Relaxed structures: C2/m BaBiO3(10-1) on F-43m InAs(110)

1 cell of BaBiO3(10-1) on 2 of InAs(110), with [010] along [001]; the film is strained by −0.5% and −0.7% in the plane and +0.6% along its normal. The learned potential PET-MAD placed the film on the substrate, for up to three pairs of terminations. DFT then relaxed up to 6 Å on each side of the interface, with the rest of the substrate held and the rest of the film rigid, and the same atoms of each slab alone.

The interface (22 As, 16 Ba, 16 Bi, 22 In and 48 O atoms), relaxed in r2SCAN+rVV10:
124
Lattice="0 6.0877 0 -8.6093 0 0 0 0 60.48" pbc="T T F"
As -6.452 1.722 6.517
As -2.147 1.722 6.517
In -8.607 0.433 7.249
In -4.302 0.433 7.249
In -6.447 3.034 8.828
In -2.143 3.034 8.828
As -8.6 4.554 8.951
As -4.296 4.554 8.951
As -6.453 1.553 11.044
As -2.148 1.553 11.044
In -8.606 0.021 11.103
In -4.301 0.021 11.103
In -6.457 3.044 13.22
In -2.152 3.044 13.22
As -4.305 4.566 13.22
As 0 4.566 13.22
In -4.305 0 15.372
In 0 0 15.372
As -6.457 1.522 15.372
As -2.152 1.522 15.372
In -6.457 3.044 17.525
In -2.152 3.044 17.525
As -4.305 4.566 17.525
As 0 4.566 17.525
In -4.305 0 19.677
In 0 0 19.677
As -6.457 1.522 19.677
As -2.152 1.522 19.677
In -6.457 3.044 21.829
In -2.152 3.044 21.829
As -4.305 4.566 21.829
As 0 4.566 21.829
In -0.021 0.041 23.935
As -6.45 1.505 23.97
As -2.18 1.54 24.002
In -4.305 6.064 23.999
As 0 4.546 26.022
In -6.479 3.006 26.127
In -2.165 3.071 26.163
As -4.344 4.55 26.17
In -8.367 6.06 28.111
In -4.509 0.081 28.242
As -2.132 1.367 28.21
As -6.495 1.803 28.441
O -7.822 4.791 29.69
O -2.255 2.252 29.771
O -4.508 5.479 30.231
Ba -4.485 3.011 31.132
Bi -6.754 6.04 31.102
Bi -2.27 6.064 31.126
Ba -0.211 3.017 31.221
O -0.205 0.374 31.817
O -2.595 4.466 32.532
O -2.907 1.327 32.605
O -6.403 4.559 32.647
O -6.255 1.612 32.786
O -0.118 3.087 33.871
Bi -6.655 3.025 34.248
Bi -2.37 3.008 34.238
Ba -4.537 6.028 34.225
Ba -0.18 6.062 34.356
O -4.586 3.184 34.697
O -6.99 1.532 35.729
O -6.976 4.47 35.752
O -1.994 1.457 35.89
O -2.003 4.606 35.862
O -4.391 6.004 36.902
Ba -0.183 3.007 37.331
Ba -4.472 3.029 37.4
Bi -6.633 6.061 37.366
Bi -2.33 6.059 37.366
O -0.267 0.007 37.825
O -2.668 4.576 38.845
O -2.653 1.426 38.868
O -6.29 1.562 38.978
O -6.281 4.501 39.006
O -0.068 2.96 40.018
Ba -4.47 6.051 40.447
Bi -6.616 3.015 40.482
Bi -2.311 3.017 40.483
Ba -0.15 6.073 40.516
O -4.554 3.051 40.941
O -6.954 1.532 41.961
O -6.94 4.47 41.985
O -1.958 1.457 42.122
O -1.967 4.606 42.094
O -4.355 6.004 43.135
Ba -4.436 3.029 43.632
Ba -0.147 3.007 43.564
Bi -6.598 6.061 43.599
Bi -2.294 6.059 43.598
O -0.231 0.007 44.057
O -2.617 1.426 45.101
O -2.632 4.576 45.078
O -6.254 1.562 45.21
O -6.245 4.501 45.238
O -0.032 2.96 46.251
Bi -6.58 3.015 46.714
Bi -2.275 3.017 46.715
Ba -4.434 6.051 46.68
Ba -0.114 6.073 46.748
O -4.518 3.051 47.174
O -6.918 1.532 48.194
O -6.904 4.47 48.217
O -1.931 4.606 48.326
O -1.922 1.457 48.354
O -4.282 5.981 49.448
Bi -6.554 0.035 49.815
Ba -4.239 3.023 49.837
Ba -0.15 3.038 49.83
Bi -2.216 6.054 49.847
O -0.143 0.005 50.205
O -6.39 2.037 51.01
O -2.356 4.332 51.159
O -2.486 1.348 51.349
O -6.428 5.001 51.936
O -8.599 3.253 52.673
Bi -6.514 3.083 52.789
Ba -0.097 0.239 52.902
Ba -4.352 0.255 53.033
O -4.454 3.252 53.051
Bi -2.229 3.444 53.122
O -2.186 5.306 53.948
O -6.6 1.449 53.976

The strained slab of C2/m BaBiO3(10-1) alone (16 Ba, 16 Bi and 48 O atoms), relaxed in r2SCAN+rVV10:
80
Lattice="0 6.0877 0 -8.6093 0 0 0 0 38.4" pbc="T T F"
O -2.31 1.508 7.263
O -6.711 3.757 7.294
Bi -6.68 5.624 8.106
Ba -4.557 2.717 8.255
O -4.459 5.823 8.284
Ba -0.194 2.73 8.359
Bi -2.388 5.978 8.454
O -0.302 5.808 8.612
O -2.461 4.06 9.268
O -6.452 1.612 9.898
O -6.554 4.717 10.061
O -2.51 0.963 10.222
O -0.166 2.975 11.047
Bi -2.349 2.933 11.43
Bi -6.695 3.007 11.395
Ba -4.672 6.037 11.39
Ba -0.144 6.021 11.405
O -4.626 3.058 11.784
O -6.99 1.523 12.887
O -6.976 4.461 12.91
O -1.994 1.449 13.048
O -2.003 4.597 13.019
O -4.391 5.995 14.06
Ba -0.183 2.998 14.489
Bi -6.634 6.052 14.524
Bi -2.33 6.05 14.524
Ba -4.472 3.02 14.558
O -0.267 6.086 14.983
O -2.653 1.417 16.026
O -2.668 4.567 16.003
O -6.29 1.553 16.136
O -6.281 4.492 16.164
O -0.068 2.951 17.176
Bi -6.617 3.006 17.64
Bi -2.311 3.008 17.64
Ba -4.47 6.042 17.605
Ba -0.15 6.064 17.674
O -4.554 3.042 18.099
O -6.954 1.523 19.119
O -6.94 4.461 19.143
O -1.958 1.449 19.28
O -1.967 4.597 19.252
O -4.355 5.995 20.293
Ba -0.147 2.998 20.722
Ba -4.436 3.02 20.79
Bi -6.598 6.052 20.757
Bi -2.294 6.05 20.756
O -0.231 6.086 21.215
O -2.632 4.567 22.235
O -2.617 1.417 22.259
O -6.254 1.553 22.368
O -6.245 4.492 22.396
O -0.032 2.951 23.409
Ba -4.434 6.042 23.838
Bi -6.581 3.006 23.872
Bi -2.275 3.008 23.873
Ba -0.114 6.064 23.906
O -4.518 3.042 24.332
O -6.918 1.523 25.352
O -6.904 4.461 25.375
O -1.922 1.449 25.512
O -1.931 4.597 25.484
O -4.282 5.972 26.606
Bi -6.554 0.026 26.973
Ba -4.239 3.014 26.995
Ba -0.15 3.029 26.988
Bi -2.216 6.045 27.005
O -0.143 6.084 27.362
O -6.39 2.028 28.168
O -2.356 4.323 28.317
O -2.486 1.339 28.507
O -6.428 4.992 29.093
O -8.6 3.244 29.831
Bi -6.514 3.074 29.947
Ba -0.097 0.231 30.06
Ba -4.352 0.246 30.191
O -4.454 3.244 30.209
Bi -2.229 3.435 30.28
O -6.6 1.44 31.133
O -2.186 5.297 31.106

The interface (22 As, 16 Ba, 16 Bi, 22 In and 48 O atoms), relaxed in r2SCAN+rVV10:
124
Lattice="0 6.0877 0 -8.6093 0 0 0 0 61.44" pbc="T T F"
As -6.452 1.722 6.925
As -2.147 1.722 6.925
In -8.607 0.433 7.657
In -4.302 0.433 7.657
In -6.447 3.034 9.236
In -2.143 3.034 9.236
As -8.6 4.554 9.359
As -4.296 4.554 9.359
In -8.606 0.021 11.511
In -4.301 0.021 11.511
As -6.453 1.553 11.452
As -2.148 1.553 11.452
In -6.457 3.044 13.628
In -2.152 3.044 13.628
As -4.305 4.566 13.628
As 0 4.566 13.628
In -4.305 0 15.78
In 0 0 15.78
As -6.457 1.522 15.78
As -2.152 1.522 15.78
In -6.457 3.044 17.933
In -2.152 3.044 17.933
As -4.305 4.566 17.933
As 0 4.566 17.933
In -4.305 0 20.085
In 0 0 20.085
As -6.457 1.522 20.085
As -2.152 1.522 20.085
In -6.457 3.044 22.237
In -2.152 3.044 22.237
As -4.305 4.566 22.237
As 0 4.566 22.237
In -4.297 0.057 24.332
As -6.479 1.513 24.373
As -2.131 1.559 24.445
In -0.007 6.078 24.391
As -4.39 4.519 26.377
In -6.477 2.933 26.583
In -2.154 3.193 26.564
As -8.545 4.58 26.566
As -2.188 1.43 28.536
In -4.396 6.041 28.456
In -8.492 0.082 28.662
As -6.381 1.69 28.895
O -3.87 4.891 30.096
O -2.379 1.976 30.251
O -0.002 5.379 30.588
Bi -6.485 5.893 31.528
Bi -2.501 5.948 31.5
Ba -4.438 2.917 31.649
Ba -0.235 2.917 31.563
O -4.418 0.348 32.325
O -7.152 1.299 32.836
O -6.84 4.415 33.017
O -2.096 4.312 33.072
O -1.858 1.368 33.231
O -4.374 2.891 34.306
Bi -6.61 2.841 34.648
Ba -0.161 5.88 34.611
Bi -2.292 2.846 34.653
Ba -4.404 5.886 34.803
O -0.226 3.001 35.103
O -2.623 4.314 36.136
O -2.609 1.376 36.16
O -6.245 1.24 36.269
O -6.237 4.388 36.297
O -0.024 5.929 37.31
Ba -4.426 2.839 37.739
Ba -0.105 2.817 37.807
Bi -6.572 5.875 37.773
Bi -2.267 5.873 37.774
O -4.51 5.839 38.232
O -6.91 1.27 39.253
O -6.895 4.42 39.276
O -1.914 1.345 39.413
O -1.923 4.284 39.385
O -4.311 2.886 40.426
Bi -6.553 2.829 40.89
Bi -2.25 2.831 40.889
Ba -4.392 5.861 40.923
Ba -0.103 5.883 40.855
O -0.187 2.795 41.349
O -2.573 1.376 42.392
O -2.587 4.314 42.369
O -6.21 1.24 42.501
O -6.201 4.388 42.53
O -8.597 5.929 43.542
Ba -4.39 2.839 43.971
Ba -0.07 2.817 44.04
Bi -6.536 5.875 44.006
Bi -2.231 5.873 44.006
O -4.474 5.839 44.465
O -6.874 1.27 45.485
O -6.859 4.42 45.508
O -1.878 1.345 45.646
O -1.887 4.284 45.618
O -4.275 2.886 46.658
Bi -6.517 2.829 47.123
Bi -2.214 2.831 47.122
Ba -0.067 5.883 47.087
Ba -4.356 5.861 47.156
O -0.151 2.795 47.581
O -2.537 1.376 48.625
O -2.552 4.314 48.601
O -6.174 1.24 48.734
O -6.165 4.388 48.762
O -8.54 5.833 49.863
Ba -4.392 2.81 50.213
Bi -6.473 5.86 50.216
Ba -8.567 2.808 50.289
Bi -2.213 5.778 50.299
O -4.412 5.892 50.634
O -2.119 3.823 51.498
O -6.769 1.296 51.649
O -6.685 4.338 51.662
O -2.07 0.854 52.532
O -4.433 2.707 52.867
O -8.579 2.895 53.192
Bi -2.179 2.767 53.316
Ba -4.568 5.841 53.349
Bi -6.479 2.777 53.375
Ba -8.299 5.798 53.448
O -6.427 1.107 54.481
O -6.356 4.413 54.516

The strained slab of C2/m BaBiO3(10-1) alone (16 Ba, 16 Bi and 48 O atoms), relaxed in r2SCAN+rVV10:
80
Lattice="0 6.0877 0 -8.6093 0 0 0 0 38.4" pbc="T T F"
O -2.4 4.269 7.122
O -2.329 1.491 7.164
Ba -0.455 2.874 8.239
Bi -2.293 5.902 8.25
Ba -4.2 2.829 8.336
Bi -6.59 5.913 8.324
O -0.194 5.844 8.505
O -4.347 5.996 8.763
O -6.679 1.75 9.052
O -2.072 1.354 9.994
O -2.132 4.403 9.992
O -6.657 4.884 10.154
O -4.382 2.848 11.042
Ba -0.226 5.931 11.349
Bi -2.309 2.866 11.438
Bi -6.56 2.959 11.375
Ba -4.373 5.916 11.423
O -0.238 2.903 11.772
O -2.6 1.391 12.913
O -2.615 4.329 12.89
O -6.237 1.254 13.022
O -6.228 4.403 13.05
O -0.015 5.944 14.063
Ba -4.417 2.853 14.492
Bi -6.564 5.889 14.526
Bi -2.258 5.887 14.527
Ba -0.097 2.832 14.56
O -4.501 5.854 14.986
O -6.902 1.285 16.006
O -6.887 4.434 16.029
O -1.914 4.298 16.138
O -1.905 1.359 16.166
O -4.302 2.9 17.179
Bi -6.545 2.844 17.643
Bi -2.241 2.846 17.643
Ba -0.094 5.897 17.608
Ba -4.383 5.876 17.677
O -0.178 2.81 18.102
O -2.564 1.391 19.145
O -2.579 4.329 19.122
O -6.201 1.254 19.255
O -6.192 4.403 19.283
O -8.589 5.944 20.295
Ba -4.381 2.853 20.724
Ba -0.061 2.832 20.793
Bi -6.528 5.889 20.759
Bi -2.222 5.887 20.759
O -4.465 5.854 21.218
O -6.865 1.285 22.238
O -6.851 4.434 22.262
O -1.869 1.359 22.399
O -1.878 4.298 22.371
O -4.266 2.9 23.412
Ba -0.058 5.897 23.84
Bi -6.509 2.844 23.876
Bi -2.205 2.846 23.875
Ba -4.348 5.876 23.909
O -0.143 2.81 24.334
O -2.528 1.391 25.378
O -2.543 4.329 25.355
O -6.165 1.254 25.487
O -6.156 4.403 25.515
O -8.532 5.848 26.616
Ba -8.559 2.822 27.042
Ba -4.383 2.825 26.966
Bi -6.464 5.874 26.97
Bi -2.204 5.793 27.052
O -4.403 5.906 27.387
O -2.111 3.838 28.251
O -6.761 1.311 28.402
O -6.677 4.353 28.415
O -2.061 0.868 29.285
O -4.424 2.722 29.62
O -8.57 2.91 29.945
Bi -6.47 2.792 30.128
Bi -2.17 2.781 30.069
Ba -4.559 5.856 30.102
Ba -8.291 5.813 30.201
O -6.418 1.121 31.234
O -6.348 4.428 31.269
